Relaxed structures: P42/mnm SnO2(100) on P42/mnm MgSb2O6(100)

3 cells of SnO2(100) on 1 of MgSb2O6(100), with [010] along [010]; the film is strained by −2.1% and −3.8% in the plane and +3.7% along its normal. The learned potential PET-MAD placed the film on the substrate, for up to three pairs of terminations. DFT then relaxed up to 6 Å on each side of the interface, with the rest of the substrate held and the rest of the film rigid, and the same atoms of each slab alone.

The interface (8 Mg, 96 O, 16 Sb and 24 Sn atoms), relaxed in r2SCAN+rVV10:
144
Lattice="4.6503 0 0 0 9.2538 0 0 0 51.2" pbc="T T F"
O 2.917 2.961 6.547
O 2.921 6.292 6.548
O 3.145 0 6.677
Mg 2.368 4.627 7.521
Sb 2.409 1.557 7.655
Sb 2.41 7.695 7.655
O 1.311 0 8.381
O 1.269 3.017 8.492
O 1.268 6.237 8.492
O 3.679 1.556 9.132
O 3.696 4.627 9.098
O 3.677 7.698 9.133
Mg 0.024 0 10.01
Sb 4.636 3.082 9.983
Sb 4.635 6.173 9.982
O 0.942 1.589 10.893
O 0.886 4.628 10.86
O 0.942 7.665 10.893
O 3.221 0.001 11.448
O 3.256 3.043 11.41
O 3.256 6.211 11.412
Sb 2.325 1.55 12.326
Mg 2.325 4.627 12.326
Sb 2.325 7.703 12.326
O 1.437 0 13.214
O 1.404 3.041 13.247
O 1.404 6.212 13.247
O 3.729 1.585 13.73
O 3.729 7.668 13.73
O 3.762 4.627 13.763
Mg 0 0 14.651
Sb 0 3.076 14.651
Sb 0 6.177 14.651
O 0.888 4.627 15.54
O 0.921 1.585 15.572
O 0.921 7.668 15.572
O 3.213 0 16.088
O 3.246 3.041 16.055
O 3.246 6.212 16.055
Sb 2.325 1.55 16.976
Mg 2.325 4.627 16.976
Sb 2.325 7.703 16.976
O 1.437 0 17.865
O 1.404 3.041 17.897
O 1.404 6.212 17.897
O 3.729 1.585 18.381
O 3.762 4.627 18.413
O 3.729 7.668 18.381
Mg 0 0 19.302
Sb 0 3.076 19.302
Sb 0 6.177 19.302
O 0.926 1.59 20.222
O 0.889 4.627 20.186
O 0.926 7.664 20.222
O 3.258 3.034 20.717
O 3.258 6.22 20.717
O 3.216 0 20.756
Sb 2.317 1.548 21.635
Mg 2.343 4.627 21.622
Sb 2.317 7.707 21.635
O 1.413 0 22.512
O 1.397 3.054 22.534
O 1.397 6.2 22.534
O 3.692 1.598 23.059
O 3.79 4.628 23.109
O 3.693 7.657 23.059
Mg 4.634 0.001 24.019
Sb 0.019 3.054 23.952
Sb 0.02 6.201 23.952
O 0.914 1.616 24.869
O 0.954 4.628 24.851
O 0.913 7.639 24.869
O 3.316 3.108 25.43
O 3.316 6.148 25.43
O 3.249 0.001 25.462
Sn 2.325 1.522 26.348
Sn 2.325 7.734 26.348
Sn 2.359 4.628 26.408
O 1.355 0.001 27.304
O 1.405 3.087 27.288
O 1.405 6.169 27.289
O 3.696 1.562 27.907
O 3.739 4.628 27.903
O 3.696 7.694 27.907
Sn 4.641 0.001 28.813
Sn 0.024 3.078 28.832
Sn 0.024 6.178 28.832
O 0.974 4.628 29.745
O 0.961 1.537 29.756
O 0.961 7.72 29.756
O 3.29 0 30.36
O 3.292 3.087 30.358
O 3.292 6.167 30.358
Sn 2.341 1.543 31.282
Sn 2.341 4.627 31.282
Sn 2.341 7.712 31.282
O 1.419 0.004 32.234
O 1.419 3.089 32.234
O 1.419 6.173 32.234
O 3.744 1.547 32.793
O 3.744 4.632 32.793
O 3.744 7.716 32.793
Sn 0.016 0.001 33.745
Sn 0.016 3.086 33.745
Sn 0.016 6.17 33.745
O 0.941 1.54 34.696
O 0.941 4.624 34.696
O 0.941 7.709 34.696
O 3.266 3.081 35.257
O 3.266 6.165 35.257
O 3.266 9.25 35.257
Sn 2.341 1.543 36.208
Sn 2.341 4.627 36.208
Sn 2.341 7.712 36.208
O 1.419 0.004 37.16
O 1.419 3.089 37.16
O 1.419 6.173 37.16
O 3.744 1.547 37.719
O 3.744 4.632 37.719
O 3.744 7.716 37.719
Sn 0.016 0.001 38.671
Sn 0.016 3.086 38.671
Sn 0.016 6.17 38.671
O 0.979 1.544 39.578
O 0.979 4.628 39.578
O 0.979 7.713 39.578
O 3.305 3.083 40.227
O 3.305 6.168 40.227
O 3.305 9.253 40.227
Sn 2.33 1.541 41.13
Sn 2.33 4.626 41.13
Sn 2.33 7.71 41.13
O 1.31 -0.001 41.993
O 1.31 3.084 41.993
O 1.31 6.169 41.993
O 3.575 1.542 42.761
O 3.575 4.627 42.761
O 3.575 7.712 42.761
Sn 0.058 0 43.598
Sn 0.058 3.085 43.598
Sn 0.058 6.169 43.598
O 0.704 1.542 44.647
O 0.704 4.627 44.647
O 0.704 7.711 44.647

The strained slab of P42/mnm SnO2(100) alone (48 O and 24 Sn atoms), relaxed in r2SCAN+rVV10:
72
Lattice="4.6503 0 0 0 9.2538 0 0 0 33.6" pbc="T T F"
O 3.037 0.001 7.136
O 3.037 3.085 7.136
O 3.036 6.17 7.137
Sn 2.388 1.543 8.184
Sn 2.388 4.628 8.185
Sn 2.388 7.713 8.185
O 1.245 0.001 9.018
O 1.245 3.085 9.018
O 1.246 6.17 9.018
O 3.636 1.544 9.787
O 3.636 4.628 9.787
O 3.636 7.713 9.787
Sn 0.008 0.001 10.651
Sn 0.008 3.086 10.651
Sn 0.008 6.17 10.651
O 0.981 1.544 11.558
O 0.981 4.628 11.558
O 0.981 7.713 11.558
O 3.304 0.001 12.199
O 3.304 3.085 12.199
O 3.304 6.17 12.199
Sn 2.343 1.543 13.109
Sn 2.343 4.627 13.109
Sn 2.343 7.712 13.109
O 1.421 0.004 14.061
O 1.421 3.089 14.061
O 1.421 6.173 14.061
O 3.745 1.547 14.62
O 3.745 4.632 14.62
O 3.745 7.717 14.62
Sn 0.018 0.001 15.572
Sn 0.018 3.086 15.572
Sn 0.018 6.171 15.572
O 0.943 1.54 16.523
O 0.943 4.625 16.523
O 0.943 7.709 16.523
O 3.267 3.081 17.084
O 3.267 6.166 17.084
O 3.267 9.25 17.084
Sn 2.343 1.543 18.035
Sn 2.343 4.627 18.035
Sn 2.343 7.712 18.035
O 1.421 0.004 18.987
O 1.421 3.089 18.987
O 1.421 6.173 18.987
O 3.745 1.547 19.546
O 3.745 4.632 19.546
O 3.745 7.717 19.546
Sn 0.018 0.001 20.498
Sn 0.018 3.086 20.498
Sn 0.018 6.171 20.498
O 0.98 1.544 21.405
O 0.98 4.628 21.405
O 0.98 7.713 21.405
O 3.307 3.084 22.053
O 3.307 6.168 22.053
O 3.307 9.253 22.053
Sn 2.331 1.541 22.957
Sn 2.331 4.626 22.957
Sn 2.331 7.711 22.957
O 1.312 0 23.82
O 1.312 3.084 23.82
O 1.312 6.169 23.82
O 3.576 1.543 24.588
O 3.576 4.627 24.588
O 3.576 7.712 24.588
Sn 0.059 0 25.425
Sn 0.059 3.085 25.425
Sn 0.059 6.17 25.425
O 0.706 1.542 26.474
O 0.706 4.627 26.474
O 0.706 7.712 26.474
